Relaxed point defects in NiPdPt2 (P4/mmm)

Each is one defect in a periodic cell, named by the atoms that it adds and removes. Nearby atoms may have rearranged, and its site needn't be the most stable one. Unless it was free, the lattice is the bulk crystal's, which may come from another functional.

One interstitial H atom (HNi8Pd8Pt16, net moment 15.4 μB), relaxed in r2SCAN with the lattice free:
33
Lattice="-5.47 -5.47 0 -5.47 5.47 0 16.41 0 -7.6006" pbc="T T T"
Pt 6.84 -4.094 -5.858
Pt 4.105 -1.359 -5.859
Pt 6.84 -1.37 -5.866
Pt 9.575 -1.359 -5.859
Pt 4.094 1.376 -5.866
Pt 6.84 1.376 -5.909
Pt 9.586 1.376 -5.866
Pt 6.84 4.122 -5.866
H 6.84 1.376 -4.129
Pd -0.016 -2.708 -3.791
Pd 2.755 -2.708 -3.791
Pd -2.715 -0.009 -3.791
Pd 0.009 0.015 -3.799
Pd 2.731 0.015 -3.799
Pd 5.454 -0.009 -3.791
Pd 0.009 2.737 -3.799
Pd 2.731 2.737 -3.799
Pt -1.37 -4.094 -1.735
Pt -4.1 -1.364 -1.735
Pt -1.365 -1.359 -1.75
Pt 1.37 -1.354 -1.735
Pt -4.1 1.376 -1.711
Pt -1.36 1.376 -1.735
Pt 1.37 1.376 -1.727
Pt -1.365 4.111 -1.75
Ni -8.199 -2.723 -0.001
Ni -5.479 -2.715 -0.005
Ni -2.722 -2.715 -0.005
Ni -8.192 -0.002 -0.005
Ni -5.471 0.005 -0.001
Ni -2.729 0.005 -0.001
Ni -0.009 -0.002 -0.005
Ni -5.471 2.747 -0.001
